Relaxed surfaces of InAlAs2 (P-4m2)

Miller indices refer to the conventional cell with roughly a = 4.1 Å, c = 53.5 Å. A slab's termination, or an adsorbate's site, needn't be the most stable one. Unless it was free, the lattice is the bulk crystal's, which may come from another functional.

A (100) slab (27 Al, 54 As and 27 In atoms), relaxed in r2SCAN with the first 36 atoms held:
108
Lattice="4.1604 0 0 0 53.1614 0 0 0 24.7411" pbc="T T F"
In 0 0 11.33
As 2.08 1.586 11.33
In 0 6.344 11.33
As 2.08 7.93 11.33
In 0 12.684 11.33
As 2.08 14.285 11.33
Al 0 18.37 11.33
As 2.08 19.739 11.33
Al 0 23.844 11.33
As 2.08 25.212 11.33
Al 0 29.318 11.33
As 2.08 30.686 11.33
Al 0 34.791 11.33
As 2.08 36.16 11.33
In 0 40.477 11.33
As 2.08 42.06 11.33
In 0 46.818 11.33
As 2.08 48.403 11.33
In 2.08 3.172 13.411
As 0 4.758 13.411
In 2.08 9.515 13.411
As 0 11.101 13.411
Al 2.08 15.631 13.411
As 0 17.001 13.411
Al 2.08 21.107 13.411
As 0 22.476 13.411
Al 2.08 26.581 13.411
As 0 27.949 13.411
Al 2.08 32.054 13.411
As 0 33.423 13.411
Al 2.08 37.53 13.411
As 0 38.876 13.411
In 2.08 43.646 13.411
As 0 45.231 13.411
In 2.08 49.99 13.411
As 0 51.575 13.411
As 2.08 1.753 6.806
As 2.08 8.084 6.799
As 2.08 42.25 6.805
As 2.08 48.577 6.806
As 2.08 14.474 7.016
As 2.08 19.878 7.086
As 2.08 25.361 7.084
As 2.08 30.838 7.084
As 2.08 36.302 7.079
In 0 0.397 7.543
In 0 6.727 7.537
In 0 40.901 7.545
In 0 47.221 7.543
In 0 13.081 7.635
Al 0 18.769 7.741
Al 0 24.253 7.735
Al 0 29.73 7.734
Al 0 35.2 7.73
In 2.08 3.099 9.102
In 2.08 9.419 9.098
In 2.08 43.584 9.111
In 2.08 49.92 9.104
As 0 4.726 9.208
As 0 11.035 9.227
Al 2.08 15.581 9.213
Al 2.08 21.073 9.236
Al 2.08 26.55 9.239
Al 2.08 32.024 9.24
Al 2.08 37.524 9.222
As 0 38.891 9.212
As 0 45.21 9.203
As 0 51.548 9.205
As 0 16.942 9.325
As 0 22.426 9.32
As 0 27.902 9.319
As 0 33.376 9.321
As 2.08 14.184 15.418
As 2.08 19.686 15.422
As 2.08 25.165 15.422
As 2.08 30.643 15.423
As 2.08 36.147 15.442
As 2.08 1.557 15.535
As 2.08 7.9 15.535
Al 0 18.331 15.508
Al 0 23.813 15.502
Al 0 29.289 15.501
Al 0 34.781 15.498
As 2.08 42.048 15.545
As 2.08 48.377 15.536
In 0 6.271 15.64
In 0 12.581 15.625
In 0 40.429 15.608
In 0 46.75 15.635
In 0 53.09 15.638
Al 2.08 16.011 16.998
Al 2.08 21.514 17.006
Al 2.08 26.993 17.007
Al 2.08 32.476 17.003
Al 2.08 37.926 17.106
In 2.08 3.567 17.197
In 2.08 9.909 17.197
In 2.08 44.057 17.209
In 2.08 50.387 17.198
As 0 17.124 17.651
As 0 22.623 17.656
As 0 28.101 17.657
As 0 33.585 17.651
As 0 4.924 17.934
As 0 11.271 17.933
As 0 38.994 17.856
As 0 45.414 17.939
As 0 51.744 17.934

A (001) slab (18 Al, 36 As and 18 In atoms), relaxed in r2SCAN:
72
Lattice="5.8837 0 0 0 5.8837 0 0 0 67.5014" pbc="T T F"
In 0 0 8.391
As 1.746 1.746 8.65
As 4.137 4.137 8.65
In 2.942 0 10.324
In 0 2.942 10.324
As 4.427 1.456 11.925
As 1.456 4.427 11.925
In 0 0 13.533
In 2.942 2.942 13.487
As 1.48 1.48 15.098
As 4.404 4.404 15.098
In 2.942 0 16.684
In 0 2.942 16.684
As 4.415 1.469 18.27
As 1.469 4.415 18.27
In 0 0 19.856
In 2.942 2.942 19.851
As 1.472 1.472 21.455
As 4.412 4.412 21.455
Al 2.942 0 22.801
Al 0 2.942 22.801
As 4.413 1.471 24.171
As 1.471 4.413 24.171
Al 0 0 25.54
Al 2.942 2.942 25.54
As 1.471 1.471 26.909
As 4.413 4.413 26.909
Al 2.942 0 28.277
Al 0 2.942 28.277
As 4.413 1.471 29.645
As 1.471 4.413 29.645
Al 0 0 31.014
Al 2.942 2.942 31.014
As 1.471 1.471 32.382
As 4.413 4.413 32.382
Al 2.942 0 33.751
Al 0 2.942 33.751
As 4.413 1.471 35.119
As 1.471 4.413 35.119
Al 0 0 36.488
Al 2.942 2.942 36.488
As 1.471 1.471 37.856
As 4.413 4.413 37.856
Al 2.942 0 39.225
Al 0 2.942 39.225
As 4.413 1.471 40.593
As 1.471 4.413 40.593
Al 0 0 41.962
Al 2.942 2.942 41.961
As 1.471 1.471 43.33
As 4.413 4.413 43.33
Al 2.942 0 44.701
Al 0 2.942 44.701
As 4.414 1.47 46.047
As 1.47 4.414 46.047
In 2.942 2.942 47.645
In 0 0 47.651
As 1.473 1.473 49.231
As 4.411 4.411 49.231
In 2.942 0 50.818
In 0 2.942 50.818
As 4.422 1.462 52.404
As 1.462 4.422 52.404
In 0 0 54.014
In 2.942 2.942 53.968
As 1.486 1.486 55.576
As 4.398 4.398 55.576
In 2.942 0 57.177
In 0 2.942 57.177
As 4.688 1.195 58.851
As 1.195 4.688 58.851
In 2.942 2.942 59.11

A (101) slab (27 Al, 54 As and 27 In atoms), relaxed in r2SCAN with the first 38 atoms held:
108
Lattice="4.1604 0 0 0 53.3239 0 0 0 26.5476" pbc="T T F"
As 2.08 7.257 11.082
Al 2.08 36.929 11.318
As 0 38.271 11.423
In 0 11.996 11.453
As 2.08 13.593 11.578
In 2.08 43.026 11.795
Al 0 17.665 11.897
As 0 44.607 11.919
As 2.08 19.029 12.003
Al 0 23.122 12.324
In 2.08 49.35 12.29
As 2.08 24.486 12.431
As 0 50.931 12.414
In 2.08 2.351 12.785
Al 0 28.579 12.751
As 0 3.932 12.909
As 2.08 29.943 12.858
Al 0 34.036 13.178
In 2.08 8.675 13.28
As 2.08 35.401 13.285
As 0 10.256 13.403
In 0 39.704 13.622
As 2.08 41.283 13.745
Al 2.08 14.772 13.757
As 0 16.138 13.864
In 0 46.026 14.116
Al 2.08 20.231 14.184
As 2.08 47.607 14.24
As 0 21.596 14.291
Al 2.08 25.688 14.611
In 0 52.35 14.611
As 2.08 0.607 14.735
As 0 27.052 14.718
Al 2.08 31.145 15.038
In 0 5.351 15.106
As 0 32.509 15.145
As 2.08 6.932 15.23
Al 2.08 36.604 15.466
As 0 38.782 6.978
As 2.08 14.289 7.25
As 0 45.159 7.413
Al 2.08 37.702 7.606
In 0 12.877 7.687
As 2.08 19.519 7.77
As 0 51.448 7.904
In 2.08 43.756 8.016
As 2.08 24.956 8.192
Al 0 18.374 8.334
As 0 4.458 8.399
In 2.08 50.039 8.531
As 2.08 30.393 8.595
Al 0 23.801 8.753
In 2.08 3.027 9.029
As 0 10.648 9.034
As 2.08 35.708 9.048
Al 0 29.218 9.162
In 2.08 9.179 9.432
In 0 40.021 9.392
Al 0 34.541 9.547
As 2.08 41.616 9.518
Al 2.08 15.095 9.61
As 0 16.425 9.773
In 0 46.301 9.833
Al 2.08 20.527 10.028
As 2.08 47.911 10.038
As 0 21.866 10.203
In 0 52.607 10.304
Al 2.08 25.963 10.442
As 2.08 0.903 10.53
As 0 27.308 10.628
In 0 5.58 10.804
Al 2.08 31.357 10.853
As 0 32.731 11.054
As 0 37.958 15.537
As 2.08 13.135 15.589
In 0 11.499 15.813
Al 0 17.287 16.077
As 2.08 18.647 16.071
In 2.08 42.605 16.11
As 0 44.24 16.097
Al 0 22.77 16.485
As 2.08 24.12 16.504
In 2.08 48.95 16.583
As 0 50.577 16.602
Al 0 28.266 16.913
As 2.08 29.606 16.941
In 2.08 1.978 17.071
As 0 3.587 17.091
Al 2.08 14.821 17.315
Al 0 33.945 17.281
As 2.08 35.272 17.442
In 0 39.775 17.402
In 2.08 8.448 17.557
Al 2.08 20.346 17.798
As 0 10.008 17.904
In 0 46.118 17.911
As 0 15.88 18.079
Al 2.08 25.835 18.224
As 2.08 41.065 18.266
In 0 52.467 18.41
As 0 21.399 18.53
Al 2.08 31.438 18.578
As 2.08 47.41 18.753
In 0 5.523 18.878
As 0 26.876 18.953
As 2.08 0.43 19.242
As 0 32.451 19.284
As 2.08 6.779 19.682
